Relaxed structures from a DFT study of randomly placed interstitial O atoms in Al3Zr (I4/mmm); D023 structure, 2.9 per 100 lattice sites

They can include metastable forms, forms that only their symmetry keeps from distorting, and reference structures, such as a clean host or a free molecule. Many lattices were held, and may come from another functional. Learned potentials proposed many of the starting structures, and made any amorphous part.

A periodic cell (156 Al, 6 O and 52 Zr atoms), relaxed in PBEsol with the lattice free:
214
Lattice="-8.0301 -12.0491 -0.0003 12.0672 -8.0473 -0.0019 -0.0016 0.0016 17.1757" pbc="T T T"
Al 6.077 -16.087 0.023
Al -4.014 -14.065 -0.003
Al 4.036 -14.072 0.035
Al -6.002 -12.06 0.014
Al -2.012 -12.062 -0.001
Al 2 -12.053 0.008
Al -4.009 -10.048 0.007
Al -0.004 -10.043 -0.002
Al 10.074 -8.056 -0.002
Al -1.996 -8.038 0.009
Al -3.99 -6.034 0.015
Al 0.011 -6.028 0.007
Al -1.982 -4.03 0.018
Al 6.026 -4.019 -0.003
Al 0.02 -2.029 0.015
Zr 4.031 -20.087 2.021
Zr 0.027 -16.09 2.014
Zr 4.045 -16.091 2.023
Zr -0.011 -12.079 1.993
Zr 8.057 -12.064 2.028
Zr -4.014 -8.035 2.044
Zr 4.058 -8.031 1.973
Zr 8.063 -8.047 2.02
Zr 4.045 -4.037 2.002
Al 2.033 -18.088 2.143
Al -1.991 -14.084 2.12
Al 2.02 -14.086 2.12
Zr -4.014 -12.059 2.053
Zr 4.037 -12.06 2.05
Al -2.015 -10.053 2.105
Al 2.017 -10.05 2.088
Al 6.058 -10.046 2.088
Zr 0.003 -8.041 2.066
Al -2.01 -6.024 2.138
Al 2.036 -6.03 2.076
Al 6.053 -6.036 2.147
Zr 0.005 -4.021 2.06
Al 2.007 -2.011 2.142
Al 6.052 -14.077 2.159
Al 10.066 -10.057 2.171
Al -6.019 -10.044 2.165
Al -3.834 -13.932 4.248
Al 2.132 -12.256 4.232
Al 4.238 -10.149 4.225
Al -0.17 -9.931 4.234
Al 1.918 -7.838 4.234
Al 4.033 -18.088 4.293
Al -1.974 -16.081 4.283
Al 2.026 -16.085 4.288
Al 6.056 -16.098 4.296
Al 0.022 -14.09 4.281
Al 4.099 -14.128 4.311
Al 8.051 -14.068 4.295
Al 6.099 -12.119 4.311
Al -6.047 -12.015 4.293
Al -1.97 -11.998 4.296
Al -4.015 -10.042 4.301
Al 8.045 -10.046 4.29
Al -2.078 -7.995 4.315
Al 6.053 -8.041 4.277
Al 10.05 -8.036 4.291
Al -0.124 -6.026 4.326
Al 4.046 -6.033 4.274
Al 8.049 -6.032 4.286
Al 1.883 -4.198 4.256
Al -2.037 -4 4.305
Al -0.049 -1.989 4.297
O 2.998 -9.081 5.042
O 1.045 -11.034 5.057
O 3.058 -3.049 5.073
Al 4.001 -20.059 6.449
Al 0.009 -16.076 6.427
Al 4.044 -16.093 6.444
Al -4.007 -12.053 6.429
Al 4.049 -12.075 6.425
Al 0.036 -12.033 6.408
Al -0.031 -8.032 6.445
Al 4.014 -8.046 6.383
Al 8.039 -8.03 6.431
Al -0.02 -4.012 6.433
Al 4.015 -4.005 6.408
Al 8.058 -12.069 6.456
Al -4.032 -8.028 6.465
Zr 2.012 -18.079 6.559
Zr 2.054 -14.118 6.575
Zr 6.049 -14.081 6.557
Zr -1.929 -14.019 6.564
Zr 6.089 -10.071 6.585
Zr -6.026 -10.036 6.554
Zr -2.057 -10.019 6.582
Zr 10.042 -10.036 6.558
Zr -2.031 -6.023 6.565
Zr 1.951 -6.037 6.601
Zr 6.026 -6.034 6.567
Zr 1.931 -1.936 6.575
Zr 2.016 -10.038 6.715
Al 4.047 -18.069 8.583
Al 2.033 -16.077 8.584
Al 6.051 -16.082 8.602
Al -1.998 -16.036 8.553
Al 0.017 -14.072 8.592
Al 4.048 -14.09 8.598
Al -4.019 -14.042 8.555
Al 2.018 -12.091 8.605
Al 6.048 -12.087 8.588
Al -6.03 -12.021 8.605
Al -2.024 -12.042 8.596
Al -0.03 -10.059 8.611
Al 4.048 -10.052 8.598
Al 8.058 -10.073 8.595
Al -4.03 -10.03 8.604
Al -2.021 -8.026 8.608
Al 2.005 -8.011 8.618
Al 6.053 -8.037 8.611
Al 10.061 -8.035 8.59
Al -4.015 -6.026 8.606
Al -0.03 -6.011 8.607
Al 3.992 -6.006 8.558
Al 8.039 -6.025 8.606
Al -2.009 -4.012 8.597
Al 1.984 -3.994 8.566
Al -0.03 -1.999 8.602
Zr 2.076 -18.07 10.576
Zr -2.019 -14.051 10.607
Zr 2.007 -14.078 10.622
Zr 6.065 -14.062 10.64
Zr 2.008 -10.052 10.615
Zr 6.028 -10.104 10.571
Zr 10.065 -10.056 10.621
Zr -2.009 -10.044 10.631
Zr -2.002 -6.03 10.637
Zr 1.998 -6.004 10.606
Zr 5.944 -5.945 10.571
Zr 2.005 -1.999 10.607
Al 0.01 -16.081 10.725
Al 4.053 -16.062 10.727
Al -0.001 -12.057 10.745
Al 4.018 -12.081 10.737
Al 8.07 -12.06 10.719
Al -4.016 -12.046 10.736
Zr -6.02 -10.04 10.655
Al -4.01 -8.034 10.747
Al 4.027 -8.044 10.742
Al 8.046 -8.04 10.735
Al -0.007 -4.007 10.744
Al 3.979 -3.975 10.698
Al -0.006 -0.005 10.73
Al -0.002 -8.032 10.753
O 7.08 -7.081 12.044
Al 1.905 -15.892 12.849
Al 4.187 -18.25 12.862
Al 6.094 -16.07 12.898
Al -2.031 -16.034 12.867
Al -4.004 -14.066 12.875
Al 4.047 -14.059 12.88
Al -0.061 -14.013 12.878
Al 6.222 -12.2 12.852
Al -5.955 -12.107 12.894
Al 1.968 -12.084 12.892
Al -2.023 -12.038 12.877
Al 8.082 -10.066 12.886
Al -4.01 -10.044 12.895
Al 0.007 -10.045 12.891
Al 3.831 -9.949 12.853
Al 5.912 -8.176 12.928
Al -1.984 -8.056 12.886
Al 10.076 -8.07 12.883
Al 1.951 -7.982 12.88
Al -3.943 -6.082 12.9
Al -0.009 -6.012 12.879
Al 3.974 -5.999 12.868
Al 8.171 -5.913 12.93
Al -1.999 -4.015 12.882
Al 2.003 -4.007 12.875
Al 0.01 -2.01 12.882
O 2.971 -17.142 13.675
O 5.104 -10.997 13.673
Al 2.04 -18.096 15.028
Al -2.025 -14.055 15.021
Al 1.976 -14.096 15.05
Al 6.097 -14.042 15.043
Al -6.012 -10.056 15.022
Al 6.052 -10.065 15.029
Al 10.079 -10.061 15.024
Al -2.003 -10.043 15.028
Al 2.011 -10.04 15.023
Al -1.98 -6.04 15.041
Al 1.999 -6.013 15.021
Al 6.027 -6.032 15.014
Al 2.028 -2.029 15.036
Zr -0.058 -16.054 15.148
Zr -4.006 -12.054 15.144
Zr -0.009 -12.053 15.143
Zr 0.004 -8.039 15.14
Zr 3.996 -7.983 15.141
Zr 0.01 -4.02 15.138
Zr 4.009 -4.017 15.147
Zr 4.113 -16.015 15.169
Zr 3.967 -12.126 15.167
Zr 8.133 -12.096 15.171
Zr 8.066 -8.063 15.173
Zr -3.997 -8.039 15.151
Zr 0.047 -0.064 15.175
Al 2.025 -16.103 17.145
Al 4.037 -10.053 17.136
Al 4.045 -18.089 17.156
Al -0.006 -14.067 17.171
Al 6.048 -12.05 17.158
Al 8.075 -10.063 17.172
Al 2.002 -8.04 17.166
Al 6.042 -8.033 17.161
Al 4.02 -6.023 17.165
Al 8.04 -6.037 17.17
Al 2.01 -4.012 17.172

A periodic cell (156 Al, 6 O and 52 Zr atoms), relaxed in PBEsol with the lattice free:
214
Lattice="10.0786 2.01 8.5963 1.9915 14.0821 -8.5709 -10.0387 10.0565 8.5483" pbc="T T T"
Zr 1.993 14.093 -6.533
Al -0.017 16.085 -6.422
O -0.966 17.05 -5.102
Al 0.004 10.038 -4.287
Al 1.995 12.067 -4.281
Al 0.013 14.047 -4.271
Al 4.011 14.097 -4.275
Al 2.025 16.09 -4.268
Al 2.016 14.07 -2.156
Al 1.997 6.025 -2.111
Al 2.002 10.053 -2.14
Al -2.003 14.045 -2.14
Al 6.022 14.095 -2.138
Al -1.987 18.147 -2.13
Al 2.022 18.104 -2.108
Zr -0.002 8.04 -2.018
Zr 3.951 8.028 -1.99
Zr 0.01 12.042 -2.019
Zr 4.018 12.062 -2.026
Zr 0.018 16.087 -1.982
Zr 4.024 16.099 -2.015
Zr 8.043 16.105 -2.007
Zr -4.032 20.147 -2.036
Al 0.018 2.017 0.006
Al 2.021 4.018 0.007
Al 0.001 6.013 -0.022
Al 4.035 6.017 0.009
Al -2.024 8.036 -0.025
Al 2.01 8.037 0.036
Al 0.013 10.047 0.021
Al 4.026 10.045 0.003
Al -1.998 12.045 -0.01
Al 2.014 12.073 0
Al 6.034 12.08 0.006
Al -4.012 14.079 -0.036
Al -0.002 14.068 -0.011
Al 4.023 14.067 0.003
Al 8.04 14.086 0.018
Al -2.003 16.102 0.018
Al 2.015 16.071 0.004
Al 6.024 16.083 0.004
Al 10.049 16.082 0.032
Al -4.021 18.135 0
Al 0.005 18.118 0.037
Al 4.038 18.112 0.008
Al -6.046 20.141 -0.023
Al -2.033 20.142 -0.031
Al 2.014 20.121 0.032
Al -4.047 22.157 -0.026
Zr 0.066 4.044 2.014
Zr 4.043 4.017 2.037
Zr -4.014 8.04 2.012
Zr -0.049 7.978 2.006
Zr 4.107 8.014 2.009
Zr 8.05 8.052 2.032
Zr -3.968 12.041 1.984
Zr 4.027 12.034 2.028
Zr -0.018 12.119 2.009
Zr 8.05 12.058 2.037
Zr -0.012 16.021 1.995
Zr -4.044 16.096 2.012
Zr 3.999 16.074 2.008
Zr -8.056 20.129 2.004
Zr 4.087 20.148 2.031
Zr -4.047 20.155 1.982
Zr -0.079 20.203 2.018
Al -2.018 5.998 2.14
Al -1.986 10.056 2.138
Al 6.008 14.043 2.107
Al -6.041 14.073 2.134
Al -2.031 14.083 2.128
Zr 8.016 16.016 2.051
Al -6.045 18.13 2.099
Al 1.997 18.101 2.134
Al -6.05 22.15 2.137
Al -2.06 22.184 2.083
Al 2.018 2.016 2.162
Al 2.056 6.04 2.158
Al 6.064 6.017 2.161
Al 2.023 10.047 2.156
Al 6.054 10.052 2.153
Al 2.023 14.059 2.156
Al 10.065 14.077 2.176
Al -2.009 18.092 2.167
Al 6.042 18.082 2.154
O 1.085 9.103 3.501
O -6.988 13.117 3.477
O 1.089 19.068 3.488
Al 6.112 15.838 4.247
Al -4.196 17.989 4.227
Al 3.891 18.211 4.245
Al -1.945 20.33 4.24
Al 4.031 2.023 4.3
Al 2.042 4.015 4.294
Al 6.06 4.004 4.303
Al -1.836 4.136 4.332
Al 0.064 6.038 4.284
Al 4.101 5.969 4.289
Al 8.051 6.031 4.3
Al -4.023 6.073 4.273
Al 2.218 7.92 4.325
Al -2.014 8.026 4.272
Al 6.065 8.04 4.299
Al -6.011 8.067 4.262
Al 10.014 8.099 4.297
Al -3.96 10.011 4.252
Al 4.067 10.05 4.294
Al 8.05 10.071 4.304
Al -0.122 10.219 4.313
Al -5.856 11.94 4.308
Al -2.049 12.122 4.27
Al 2.032 12.07 4.291
Al 6.05 12.054 4.293
Al 4.015 14.029 4.293
Al 8.118 14.012 4.32
Al -4.027 14.077 4.283
Al 0.011 14.083 4.288
Al -2.05 16.011 4.27
Al -6.088 16.071 4.28
Al 2.014 16.058 4.295
Al -0.076 17.906 4.311
Al -8.047 18.109 4.263
Al -6.053 20.126 4.259
Al 6.03 20.177 4.306
Al 2.136 20.318 4.327
Al -4.037 22.172 4.272
Al 0.026 22.234 4.291
Al 4.082 22.201 4.29
Al -2.016 24.159 4.278
Al 7.988 17.911 4.356
O 5.002 17.03 5.099
O -3.09 19.171 5.092
Al 4.042 4.022 6.433
Al 8.058 4.021 6.449
Al 0.018 8.044 6.44
Al 4.058 8.05 6.446
Al 8.061 8.039 6.428
Al -4.003 8.053 6.388
Al 8.079 12.042 6.447
Al -8.035 12.065 6.421
Al -4.001 12.076 6.445
Al 0.029 12.073 6.429
Al 4.043 12.05 6.426
Al -4.025 16.097 6.402
Al 4.05 16.082 6.436
Al -4.013 20.127 6.417
Al 4.033 20.116 6.432
Al -0.007 20.156 6.419
Al 0.021 24.165 6.433
Zr -1.99 6.028 6.547
Zr 2.04 6.039 6.539
Zr 6.067 10.05 6.548
Zr -6.015 10.066 6.505
Zr -1.984 10.059 6.513
Zr -1.995 14.074 6.539
Al 0.05 16.04 6.464
Zr -1.927 18.026 6.539
Zr 2.031 22.149 6.533
Zr 6.061 6.022 6.572
Zr 10.068 6.024 6.555
Zr 2.043 10.063 6.562
Zr 6.073 14.001 6.587
Zr -6.008 14.087 6.553
Zr 2.047 14.069 6.572
Zr 1.979 18.106 6.609
Zr 6.139 18.175 6.574
Zr -1.988 22.211 6.56
Al -2.002 8.074 8.547
Al -4.013 10.081 8.547
Al -3.988 18.096 8.524
Al -1.995 20.121 8.534
Al 6.052 4.011 8.617
Al 4.03 6.044 8.555
Al 8.066 6.019 8.612
Al 2.027 8.056 8.575
Al 6.058 8.061 8.565
Al -8.033 10.068 8.552
Al 0.012 10.056 8.568
Al 4.046 10.058 8.574
Al 2.03 12.045 8.556
Al 6.066 12.041 8.584
Al -6.02 12.068 8.558
Al -1.999 12.06 8.563
Al -3.997 14.07 8.561
Al 0.002 14.056 8.56
Al 4.049 14.058 8.605
Al -1.987 16.066 8.578
Al 2.03 16.083 8.605
Al 0.015 18.111 8.592
Al 4.045 18.117 8.551
Al 2.014 20.145 8.57
Al 0.024 22.147 8.572
Al 2.026 24.154 8.579
Zr 5.994 6.105 10.579
Zr -6.028 10.084 10.587
Zr -2.003 10.065 10.591
Zr 2.029 10.068 10.598
Zr 1.967 14.007 10.575
Zr -1.994 14.068 10.6
Zr 2.009 18.161 10.573
Al 0.031 8.056 10.715
Al 4.031 8.091 10.707
Al -0.01 12.041 10.698
Al -4.003 12.07 10.714
Al 4.064 12.071 10.747
Al 0.022 16.1 10.737
Al 0.013 20.127 10.71
Al 0.04 10.079 12.852
Al 2.025 12.036 12.863
Al -1.986 12.065 12.855
Al -0.015 14.061 12.857
Al 1.892 16.24 12.899
Al 2.044 10.078 14.995
Zr 0.022 12.074 15.124

A periodic cell (156 Al, 6 O and 52 Zr atoms), relaxed in PBEsol with the lattice free:
214
Lattice="-12.0694 4.0182 0.0114 -4.0274 -16.0853 0.018 -0.0209 -0.0141 17.153" pbc="T T T"
Al -8.054 -14.086 0.026
Al -10.065 -12.102 0.022
Al -12.079 -10.067 0.048
Al -8.055 -10.099 0.033
Al -4.04 -10.107 0.024
Al -14.074 -4.03 0.027
Al -2.015 -3.984 0.024
Al -12.039 -2.03 0.023
Al -4.045 -1.988 0.012
Al -6.025 0.005 0.009
Al -10.075 -8.073 0.058
Zr -12.079 -12.129 2.028
Zr -4.034 -12.064 2.04
Zr -16.055 -11.993 1.994
Zr -4.108 -8.071 1.986
Zr -12.141 -7.975 2.028
Zr -7.994 -8.04 2.003
Zr -12.001 -4.105 2.003
Zr -4.087 -4.06 1.993
Zr -8.035 -4.031 2.025
Zr -11.984 0.001 1.991
Zr -8.027 -0.006 2.036
Al -6.038 -14.062 2.129
Zr -8.065 -12.074 2.057
Al -6.05 -6.039 2.119
Al -2.013 -2.003 2.126
Zr -4.008 -0.003 2.067
Al -10.048 2.022 2.12
Al -14.063 -10.053 2.173
Al -10.066 -10.063 2.184
Al -6.061 -10.086 2.17
Al -10.011 -6.073 2.158
Al -14.137 -6.009 2.168
Al -2.035 -6.043 2.165
Al -10.029 -2.028 2.154
Al -6.034 -2.011 2.158
Al -6.028 1.995 2.155
O -11.004 -9.105 3.514
O -13.134 -2.993 3.485
O -1.094 -2.907 3.493
Al -2.116 0.178 4.25
Al -4.037 -14.05 4.295
Al -8.113 -14.038 4.329
Al -14.087 -12.058 4.283
Al -10.074 -12.076 4.32
Al -6.064 -12.073 4.308
Al -8.035 -10.066 4.318
Al -4.088 -10.109 4.298
Al -2.204 -8.164 4.331
Al -6.059 -8.064 4.307
Al -14.131 -8.037 4.302
Al -4.107 -6.082 4.291
Al -12.075 -6.036 4.31
Al -7.998 -5.995 4.291
Al -2.194 -4.128 4.327
Al -10.019 -4.04 4.293
Al -6.043 -4.03 4.296
Al -8.033 -2.027 4.292
Al -4.118 -2.019 4.297
Al -11.93 -1.894 4.343
Al -9.949 -0.013 4.291
Al -6.056 -0.006 4.305
Al -11.8 2.03 4.298
Al -8.028 2.014 4.297
Al -12.186 -10.206 4.373
Al -9.89 -7.916 4.351
O -0.983 -0.953 5.15
Al -4.03 -12.063 6.437
Al -12.077 -4.031 6.443
Al -8.06 -4.035 6.436
Al -8.042 -0.022 6.445
Al -4.042 0.017 6.42
Al -4.042 -16.082 6.474
Al -12.068 -12.073 6.494
Al -8.069 -12.058 6.465
Al -8.051 -8.064 6.483
Al -12.087 -8.044 6.457
Al -4.05 -8.04 6.471
Al -4.084 -4.042 6.478
Al -12.059 0 6.474
Zr -6.073 -14.009 6.593
Zr -14.088 -10.059 6.564
Zr -10.056 -10.071 6.612
Zr -6.042 -10.06 6.578
Zr -10.059 -6.055 6.561
Zr -14.104 -6.019 6.559
Zr -6.066 -6.047 6.572
Zr -2.045 -6.007 6.575
Zr -2.115 -2.056 6.629
Zr -10.055 -2.036 6.557
Zr -6.06 -2.021 6.564
Zr -10.001 1.98 6.583
Zr -6.047 2.001 6.565
Al -8.073 -14.075 8.613
Al -4.036 -14.058 8.594
Al -14.078 -12.069 8.605
Al -10.072 -12.074 8.613
Al -6.058 -12.061 8.609
Al -12.086 -10.059 8.61
Al -8.058 -10.063 8.61
Al -4.03 -10.061 8.596
Al -10.073 -8.051 8.61
Al -6.047 -8.053 8.606
Al -14.09 -8.046 8.599
Al -12.082 -6.044 8.596
Al -8.063 -6.046 8.596
Al -4.042 -6.046 8.589
Al -14.086 -4.033 8.593
Al -10.063 -4.037 8.588
Al -6.07 -4.026 8.599
Al -2.032 -4.036 8.608
Al -12.072 -2.019 8.59
Al -8.06 -2.014 8.588
Al -4.077 -2.005 8.613
Al -10.062 -0.016 8.594
Al -6.047 -0.001 8.594
Al -2.032 0.009 8.564
Al -12.076 2.018 8.576
Al -8.046 1.992 8.602
Zr -10.078 -14.078 10.641
Zr -6.047 -14.084 10.623
Zr -14.097 -10.067 10.632
Zr -10.082 -10.073 10.629
Zr -6.054 -10.075 10.631
Zr -14.08 -6.046 10.644
Zr -10.065 -6.042 10.639
Zr -6.028 -6.019 10.61
Zr -1.998 -6.018 10.579
Zr -10.069 -2.009 10.613
Zr -6.058 -1.995 10.621
Zr -2.023 -1.998 10.593
Zr -10.076 2.008 10.612
Al -4.042 -16.088 10.736
Al -4.033 -12.079 10.747
Al -12.08 -8.063 10.747
Al -8.063 -8.062 10.734
Al -4.029 -8.05 10.718
Al -12.072 -4.021 10.706
Al -8.056 -4.014 10.71
Al -4.027 -4.004 10.719
Al -12.079 0.004 10.74
Al -8.065 0.003 10.742
Al -4.042 0.004 10.749
Al -12.088 -12.074 10.754
Al -8.063 -12.079 10.764
Al -5.928 -8.221 12.846
Al -8.188 -5.868 12.845
Al -4.121 -5.865 12.827
Al -13.92 -4.163 12.843
Al -8.066 -14.089 12.889
Al -4.045 -14.092 12.877
Al -14.104 -12.082 12.889
Al -10.085 -12.089 12.889
Al -6.053 -12.095 12.888
Al -4 -10.153 12.887
Al -12.091 -10.085 12.887
Al -8.079 -10.123 12.885
Al -14.081 -8.091 12.891
Al -10.097 -8.095 12.886
Al -12.033 -6.101 12.9
Al -10.124 -3.974 12.884
Al -6.092 -3.958 12.883
Al -2.023 -3.999 12.864
Al -12.08 -1.993 12.871
Al -8.073 -1.993 12.869
Al -4.04 -1.999 12.87
Al -10.079 0.004 12.873
Al -6.049 0.002 12.871
Al -2.024 -0.004 12.864
Al -12.094 2.008 12.873
Al -8.067 2.002 12.872
O -7.024 -7.01 13.686
O -2.944 -6.987 13.692
Al -6.062 -14.094 15.019
Al -14.105 -10.08 15.017
Al -6.072 -10.105 15.024
Al -14.067 -6.076 15
Al -10.056 -6.048 15.006
Al -6.049 -6.03 14.976
Al -2.021 -6.036 15.032
Al -10.083 -1.999 15.007
Al -6.057 -1.994 15.016
Al -2.027 -2.011 15.01
Al -10.083 1.994 14.999
Al -6.056 1.988 15.004
Zr -8.083 -12.1 15.143
Zr -4.045 -12.101 15.128
Al -10.115 -10.12 15.054
Zr -8.087 -3.958 15.145
Zr -8.066 0 15.116
Zr -4.04 -0.007 15.12
Zr -0.023 -0.014 15.118
Zr -12.1 -12.092 15.152
Zr -8.148 -8.15 15.169
Zr -4.028 -8.166 15.185
Zr -12.08 -8.085 15.154
Zr -12.027 -4.06 15.171
Zr -4.059 -3.96 15.156
Zr -12.097 -0.012 15.156
Al -6.081 -8.084 17.125
Al -12.078 -6.07 17.135
Al -4.049 -6.058 17.116
Al -8.058 -6.048 17.123
Al -6.072 -4.015 17.148
Al -10.043 -0.008 17.137
Al -2.035 0.009 17.146
Al -8.058 1.981 17.148
Al -4.042 -14.08 17.154
Al -14.099 -12.072 17.161
Al -6.07 -12.106 17.167
Al -14.122 -8.076 17.154
Al -10.046 -4.042 17.153
Al -8.055 -2.005 17.162
Al -12.084 2.01 17.164
